Relaxed structures: Ba4Au5Ge3

One point defect at a time was put into Ba4Au5Ge3: Au-on-Ge antisite (next to 2 Au and 1 Ge); Ge vacancy (next to 3 Au and 1 Ge); Au vacancy (next to 3 Ge). The perfect cell has 36 atoms. Its lattice was held, and the atoms relaxed.

Ba4Au5Ge3 (Cm), relaxed in r2SCAN:
{"group": "Cm", "cell": {"a": 12.054, "b": 4.673, "c": 11.7, "beta": 90.24}, "sites": [["Au", "2a", 0.1439, 0, 0.5554], ["Au", "2a", 0.2396, 0.5, 0.4573], ["Au", "2a", 0.2863, 0, 0.9853], ["Au", "2a", 0.4434, 0, 0.2127], ["Au", "2a", 0.474, 0.5, 0.7224], ["Ba", "2a", 0.0029, 0, 0.9975], ["Ba", "2a", 0.1586, 0, 0.2725], ["Ba", "2a", 0.1991, 0.5, 0.7608], ["Ba", "2a", 0.4367, 0, 0.5061], ["Ge", "2a", 0.2271, 0.5, 0.075], ["Ge", "2a", 0.3652, 0.5, 0.2533], ["Ge", "2a", 0.4099, 0, 0.7989]]}

Ba4Au5Ge3 (Cm), relaxed in PBEsol:
{"group": "Cm", "cell": {"a": 11.749, "b": 4.64, "c": 11.481, "beta": 90.04}, "sites": [["Au", "2a", 0.1522, 0, 0.4404], ["Au", "2a", 0.2459, 0.5, 0.5414], ["Au", "2a", 0.283, 0, 0.0109], ["Au", "2a", 0.4503, 0, 0.7949], ["Au", "2a", 0.4714, 0.5, 0.2813], ["Ba", "2a", 0.1604, 0, 0.7244], ["Ba", "2a", 0.1944, 0.5, 0.2376], ["Ba", "2a", 0.4423, 0, 0.4963], ["Ba", "2a", 0.4993, 0.5, 0.0051], ["Ge", "2a", 0.219, 0.5, 0.9215], ["Ge", "2a", 0.3664, 0.5, 0.7454], ["Ge", "2a", 0.4021, 0, 0.2036]]}

A neutral Au-on-Ge antisite (next to 2 Au and 1 Ge) in Ba4Au5Ge3 (Cm), 36-atom cell, relaxed in r2SCAN:
36
Lattice="6.027 -7.0101 -0.0121 -6.027 -7.0101 0.0121 0.0257 0 -11.6996" pbc="T T T"
Ba -0.027 -9.317 -11.667
Ba -0.027 -4.703 -11.667
Au 2.63 -7.01 -11.529
Au -3.443 -9.583 -11.397
Au -3.443 -4.438 -11.397
Ge 1.091 -11.674 -9.29
Ge 1.14 -7.01 -9.319
Ge 1.091 -2.347 -9.29
Ba 3.656 -9.331 -8.9
Ba -2.363 -7.01 -8.93
Ba 3.656 -4.689 -8.9
Au 0.325 -9.334 -8.454
Au -5.703 -7.01 -8.473
Au 0.325 -4.687 -8.454
Au -1.753 -9.288 -6.489
Au 4.283 -7.01 -6.531
Au -1.753 -4.732 -6.489
Ba 0.738 -11.663 -5.928
Ba 0.781 -7.01 -5.93
Ba 0.738 -2.358 -5.928
Au 3.162 -9.376 -5.371
Au 3.162 -4.645 -5.371
Au -2.942 -7.01 -5.305
Ba 4.113 -7.01 -3.253
Ba -1.94 -9.326 -3.142
Ge -4.456 -7.01 -3.103
Ba -1.94 -4.695 -3.142
Ge 1.627 -9.338 -2.967
Ge 1.627 -4.682 -2.967
Au 0.68 -11.682 -2.554
Au 0.68 -2.338 -2.554
Au 0.713 -7.01 -2.493
Ge 3.338 -9.281 -0.926
Ge 3.338 -4.74 -0.926
Au -2.632 -7.01 -0.792
Ba -5.893 -7.01 -0.034

A neutral Au-on-Ge antisite (next to 2 Au and 1 Ge) in Ba4Au5Ge3 (Cm), 36-atom cell, relaxed in PBEsol:
36
Lattice="5.8744 -6.9602 0.0025 -5.8744 -6.9602 -0.0025 -0.0029 0 -11.4815" pbc="T T T"
Ba -5.738 -6.96 -11.467
Ba -0.019 -9.243 -11.431
Ba -0.019 -4.677 -11.431
Au -3.363 -9.48 -11.267
Au 2.573 -6.96 -11.344
Au -3.363 -4.44 -11.267
Ge 1.132 -11.59 -9.085
Ge 1.184 -6.96 -9.112
Ge 1.132 -2.331 -9.085
Ba 3.595 -9.274 -8.759
Ba -2.277 -6.96 -8.803
Ba 3.595 -4.646 -8.759
Au 0.331 -9.268 -8.254
Au -5.55 -6.96 -8.261
Au 0.331 -4.652 -8.254
Au -1.819 -9.252 -6.432
Au 4.048 -6.96 -6.447
Au -1.819 -4.669 -6.432
Ba 0.642 -11.586 -5.772
Ba 0.665 -6.96 -5.785
Ba 0.642 -2.335 -5.772
Au 2.985 -9.299 -5.274
Au -2.926 -6.96 -5.254
Au 2.985 -4.622 -5.274
Ba 3.992 -6.96 -3.215
Ba -1.901 -9.255 -3.13
Ba -1.901 -4.665 -3.13
Ge -4.34 -6.96 -2.995
Ge 1.579 -9.283 -2.931
Ge 1.579 -4.637 -2.931
Au 0.572 -11.598 -2.386
Au 0.652 -6.96 -2.363
Au 0.572 -2.322 -2.386
Ge 3.349 -9.224 -0.941
Au -2.511 -6.96 -0.865
Ge 3.349 -4.697 -0.941

A neutral Ge vacancy (next to 3 Au and 1 Ge) in Ba4Au5Ge3 (Cm), 36-atom cell, relaxed in r2SCAN:
35
Lattice="6.027 -7.0101 -0.0121 -6.027 -7.0101 0.0121 0.0257 0 -11.6996" pbc="T T T"
Ba 0.226 -9.258 -11.614
Au 2.852 -7.01 -11.552
Ba 0.226 -4.762 -11.614
Au -3.192 -9.371 -11.432
Au -3.192 -4.649 -11.432
Ge 1.236 -11.69 -9.316
Ge 1.355 -7.01 -9.254
Ge 1.236 -2.33 -9.316
Ba 3.782 -9.337 -8.951
Ba 3.782 -4.683 -8.951
Ba -2.235 -7.01 -8.899
Au -5.602 -7.01 -8.477
Au 0.449 -9.333 -8.418
Au 0.449 -4.688 -8.418
Au -1.714 -9.388 -6.535
Au 4.262 -7.01 -6.531
Au -1.714 -4.632 -6.535
Ba 0.679 -11.638 -5.932
Ba 0.78 -7.01 -5.908
Ba 0.679 -2.382 -5.932
Au -2.993 -7.01 -5.619
Au 3.116 -9.382 -5.329
Au 3.116 -4.638 -5.329
Ba 3.922 -7.01 -3.253
Ba -2.327 -9.073 -3.162
Ba -2.327 -4.947 -3.162
Ge 1.529 -9.402 -3.051
Ge 1.529 -4.619 -3.051
Au 0.492 -7.01 -2.472
Au -0.15 -11.347 -2.368
Au -0.15 -2.673 -2.368
Ge 3.466 -9.379 -0.985
Ge 3.466 -4.641 -0.985
Ge -2.331 -7.01 -0.61
Ba -5.711 -7.01 -0.136

A neutral Ge vacancy (next to 3 Au and 1 Ge) in Ba4Au5Ge3 (Cm), 36-atom cell, relaxed in PBEsol:
35
Lattice="5.8744 -6.9602 0.0025 -5.8744 -6.9602 -0.0025 -0.0029 0 -11.4815" pbc="T T T"
Au -3.086 -9.294 -11.259
Ba 0.241 -9.246 -11.337
Au 2.771 -6.96 -11.334
Ba 0.241 -4.675 -11.337
Au -3.086 -4.627 -11.259
Ge 1.315 -11.612 -9.06
Ge 1.315 -2.308 -9.06
Ge 1.375 -6.96 -9.012
Ba 3.74 -9.256 -8.819
Ba -2.116 -6.96 -8.777
Ba 3.74 -4.665 -8.819
Au -5.421 -6.96 -8.26
Au 0.464 -9.273 -8.184
Au 0.464 -4.648 -8.184
Au -1.826 -9.343 -6.503
Au 4.01 -6.96 -6.486
Au -1.826 -4.577 -6.503
Ba 0.551 -11.557 -5.772
Ba 0.551 -2.363 -5.772
Ba 0.609 -6.96 -5.726
Au -3.017 -6.96 -5.605
Au 2.904 -9.288 -5.276
Au 2.904 -4.632 -5.276
Ba -2.312 -9.048 -3.172
Ba 3.816 -6.96 -3.226
Ba -2.312 -4.872 -3.172
Ge 1.459 -9.274 -2.976
Ge 1.459 -4.646 -2.976
Au -0.115 -11.275 -2.312
Au 0.314 -6.96 -2.288
Au -0.115 -2.645 -2.312
Ge 3.414 -9.292 -0.981
Ge 3.414 -4.629 -0.981
Ge -2.112 -6.96 -0.676
Ba -5.481 -6.96 -0.143

A neutral Au vacancy (next to 3 Ge) in Ba4Au5Ge3 (Cm), 36-atom cell, relaxed in r2SCAN:
35
Lattice="6.027 -7.0101 -0.0121 -6.027 -7.0101 0.0121 0.0257 0 -11.6996" pbc="T T T"
Ba 0.117 -9.217 -11.672
Ba 5.909 -7.01 -11.673
Ba 0.117 -4.803 -11.672
Au -3.429 -9.332 -11.526
Au -3.429 -4.688 -11.526
Ge 1.058 -11.689 -9.37
Ge 1.058 -2.332 -9.37
Ge 1.051 -7.01 -9.184
Ba 3.614 -9.351 -8.918
Ba -2.426 -7.01 -8.911
Ba 3.614 -4.669 -8.918
Au -5.747 -7.01 -8.451
Au 0.301 -9.357 -8.437
Au 0.301 -4.663 -8.437
Au -1.759 -9.383 -6.505
Au 4.264 -7.01 -6.499
Au -1.759 -4.638 -6.505
Ba 0.757 -11.695 -5.923
Ba 0.764 -7.01 -5.89
Ba 0.757 -2.326 -5.923
Au -2.9 -7.01 -5.418
Au 3.145 -9.356 -5.316
Au 3.145 -4.664 -5.316
Ba -1.868 -9.243 -3.222
Ba 4.133 -7.01 -3.182
Ba -1.868 -4.778 -3.222
Ge 1.716 -9.402 -2.953
Ge 1.716 -4.618 -2.953
Ge -4.429 -7.01 -2.916
Au 0.783 -7.01 -2.565
Au 0.641 -11.672 -2.45
Au 0.641 -2.348 -2.45
Ge 3.419 -9.492 -0.947
Ge 3.419 -4.528 -0.947
Ge -2.808 -7.01 -0.842

A neutral Au vacancy (next to 3 Ge) in Ba4Au5Ge3 (Cm), 36-atom cell, relaxed in PBEsol:
35
Lattice="5.8744 -6.9602 0.0025 -5.8744 -6.9602 -0.0025 -0.0029 0 -11.4815" pbc="T T T"
Au -3.314 -9.272 -11.358
Ba 0.188 -9.11 -11.439
Ba 5.72 -6.96 -11.389
Ba 0.188 -4.81 -11.439
Au -3.314 -4.648 -11.358
Ge 1.099 -11.6 -9.18
Ge 1.099 -2.32 -9.18
Ge 1.153 -6.96 -8.967
Ba 3.575 -9.305 -8.76
Ba -2.318 -6.96 -8.784
Ba 3.575 -4.616 -8.76
Au -5.567 -6.96 -8.259
Au 0.32 -9.287 -8.239
Au 0.32 -4.634 -8.239
Au -1.819 -9.276 -6.443
Au 4.033 -6.96 -6.431
Au -1.819 -4.644 -6.443
Ba 0.647 -11.604 -5.773
Ba 0.647 -2.316 -5.773
Ba 0.671 -6.96 -5.749
Au -2.965 -6.96 -5.321
Au 2.998 -9.308 -5.245
Au 2.998 -4.612 -5.245
Ba -1.868 -9.144 -3.204
Ba 3.96 -6.96 -3.158
Ba -1.868 -4.777 -3.204
Ge 1.658 -9.384 -2.917
Ge -4.4 -6.96 -2.87
Ge 1.658 -4.536 -2.917
Au 0.711 -6.96 -2.483
Au 0.423 -11.575 -2.267
Au 0.423 -2.346 -2.267
Ge 3.512 -9.433 -0.972
Ge 3.512 -4.487 -0.972
Ge -2.703 -6.96 -0.872
